Relaxed surfaces of Cu2ZnSiTe4 (I-42m)

Miller indices refer to the conventional cell with roughly a = 6.0 Å, c = 11.9 Å. A slab's termination, or an adsorbate's site, needn't be the most stable one. Unless it was free, the lattice is the bulk crystal's, which may come from another functional.

A (001) slab (6 Cu, 3 Si, 12 Te and 3 Zn atoms), relaxed in r2SCAN+rVV10:
24
Lattice="5.9471 0 0 0 5.9471 0 0 0 32.0236" pbc="T T F"
Cu 0 2.974 8.324
Te 1.761 1.375 8.512
Te 4.186 4.572 8.512
Zn 0 0 10.03
Si 2.974 2.974 10.104
Te 4.442 1.543 11.631
Te 1.505 4.404 11.631
Cu 2.974 0 13.023
Cu 0 2.974 13.081
Te 1.449 1.434 14.476
Te 4.498 4.513 14.476
Si 0 0 16.012
Zn 2.974 2.974 16.012
Te 4.498 1.434 17.548
Te 1.449 4.513 17.548
Cu 0 2.974 18.943
Cu 2.974 0 19.001
Te 1.505 1.543 20.393
Te 4.442 4.404 20.393
Si 2.974 2.974 21.919
Zn 0 0 21.993
Te 4.186 1.375 23.512
Te 1.761 4.572 23.512
Cu 0 2.974 23.7

A (001) slab (6 Cu, 3 Si, 12 Te and 3 Zn atoms), relaxed in r2SCAN+rVV10 with the first 12 atoms held:
24
Lattice="5.9471 0 0 0 5.9471 0 0 0 30.5995" pbc="T T F"
Te 4.506 1.441 11.627
Te 1.441 4.506 11.627
Cu 2.974 0 13.051
Cu 0 2.974 13.051
Te 1.533 1.533 14.475
Te 4.414 4.414 14.475
Zn 0 0 16.012
Si 2.974 2.974 16.012
Te 4.414 1.533 17.548
Te 1.533 4.414 17.548
Cu 2.974 0 18.972
Cu 0 2.974 18.972
Cu 2.974 0 7.375
Cu 0 2.974 7.375
Te 1.554 1.554 8.437
Te 4.393 4.393 8.437
Si 0 0 10.022
Zn 2.974 2.974 10.181
Te 1.442 1.442 20.377
Te 4.505 4.505 20.377
Si 0 0 21.961
Zn 2.974 2.974 21.997
Te 4.532 1.416 23.465
Te 1.416 4.532 23.465

A (102) slab (10 Cu, 5 Si, 20 Te and 5 Zn atoms), relaxed in r2SCAN+rVV10:
40
Lattice="5.9471 0 0 0 16.7843 0 0 0 22.7969" pbc="T T F"
Te 1.526 2.205 6.744
Te 1.392 10.49 6.989
Te 1.51 6.387 7.103
Te 1.612 14.678 7.162
Zn 0.396 0.18 7.732
Cu 0.468 4.204 7.762
Cu 0.347 12.608 7.803
Si 0.381 8.446 7.871
Cu 2.62 2.112 9.037
Cu 2.715 10.475 9.207
Te 4.242 0.085 9.332
Te 4.412 4.022 9.261
Te 4.286 12.521 9.255
Si 2.93 14.686 9.298
Zn 2.915 6.156 9.368
Te 4.36 8.471 9.376
Cu 5.833 0.034 11.317
Te 1.355 2.112 11.289
Si 5.797 4.178 11.398
Te 1.415 10.382 11.417
Zn 5.848 12.57 11.398
Te 1.415 14.758 11.38
Te 1.355 6.243 11.507
Cu 5.833 8.322 11.48
Zn 2.915 2.2 13.428
Te 4.36 16.669 13.421
Te 4.412 4.333 13.536
Te 4.242 8.271 13.464
Si 2.93 10.454 13.499
Te 4.286 12.619 13.542
Cu 2.715 14.665 13.59
Cu 2.62 6.244 13.76
Si 0.381 16.694 14.926
Cu 0.468 4.152 15.035
Cu 0.347 12.532 14.994
Zn 0.396 8.176 15.065
Te 1.612 10.462 15.635
Te 1.51 1.968 15.694
Te 1.392 14.65 15.808
Te 1.526 6.15 16.052

A (101) slab (12 Cu, 6 Si, 24 Te and 6 Zn atoms), relaxed in r2SCAN+rVV10 with the first 22 atoms held:
48
Lattice="7.2625 0 0 -2.3927 10.8515 0 0 0 30.2037" pbc="T T F"
Te 1.253 4.276 11.764
Te 3.688 9.702 11.764
Zn 4.828 1.093 12.445
Zn 0 6.518 12.445
Te 2.32 0.538 13.125
Te 4.755 5.964 13.125
Cu 1.196 2.722 13.773
Cu 3.631 8.148 13.773
Te 6.08 2.211 14.504
Te 1.253 7.636 14.504
Si 4.828 4.352 15.102
Si 0 9.778 15.102
Te 2.395 3.865 15.7
Te 4.83 9.29 15.7
Cu 6.024 0.556 16.431
Cu 1.196 5.982 16.431
Te -1.182 5.369 17.079
Te 1.253 10.795 17.079
Zn 2.393 2.185 17.759
Zn 4.828 7.611 17.759
Te -0.115 1.631 18.439
Te 2.32 7.057 18.439
Te -0.097 4.762 7.665
Te 2.379 9.872 7.713
Cu 4.084 1.04 8.992
Te 1.474 1.341 8.999
Te 3.539 6.391 9
Cu -1.248 6.544 8.982
Zn 6.514 0.108 9.226
Si 0.112 3.428 9.666
Si 2.384 8.432 9.824
Te -0.09 8.208 10.426
Te 4.963 2.805 10.456
Cu -1.238 10.477 10.949
Cu 3.617 4.941 11.068
Cu 6.102 3.86 19.162
Cu 1.311 9.285 19.159
Te 3.664 3.29 19.748
Te -1.17 8.781 19.768
Si 2.279 5.364 20.392
Si 0.01 0.143 20.485
Te 2.438 10.502 21.11
Te -0.032 4.859 21.208
Cu 5.629 6.807 21.222
Cu 2.993 1.52 21.333
Zn 3.701 8.357 21.581
Te 3.551 6.019 22.519
Te 1.019 0.816 22.604

A (103) slab (8 Cu, 4 Si, 16 Te and 4 Zn atoms), relaxed in r2SCAN+rVV10 with the first 12 atoms held:
32
Lattice="5.9471 0 0 -2.9735 10.7069 0 0 0 27.0768" pbc="T T F"
Zn 2.974 0.797 11.241
Te 4.506 2.924 11.674
Cu 2.974 4.912 12.063
Te -1.533 6.977 12.402
Si 2.974 9.027 12.886
Te 1.441 0.37 13.369
Cu 0 2.434 13.708
Te 1.533 4.422 14.098
Zn 0 6.549 14.53
Te 1.533 8.676 14.962
Cu 0 10.664 15.352
Te 4.414 2.022 15.691
Te 4.856 3.754 7.436
Te -1.25 7.912 7.91
Cu 3.132 2.2 8.05
Zn 3.513 5.776 8.543
Te 1.327 1.063 9.156
Cu -2.607 9.394 9.288
Si 0.083 3.26 9.633
Te 1.423 5.384 10.106
Cu -0.273 7.392 10.209
Te 1.436 9.293 10.855
Si 2.956 4.052 16.193
Te -1.596 6.152 16.627
Cu 2.816 8.155 17.131
Te -1.491 10.14 17.361
Zn 0.061 1.731 17.817
Cu 0.387 5.804 18.059
Te 1.71 3.698 18.355
Si 0.51 9.894 18.82
Te 1.464 7.692 19.273
Te 4.523 1.069 19.907
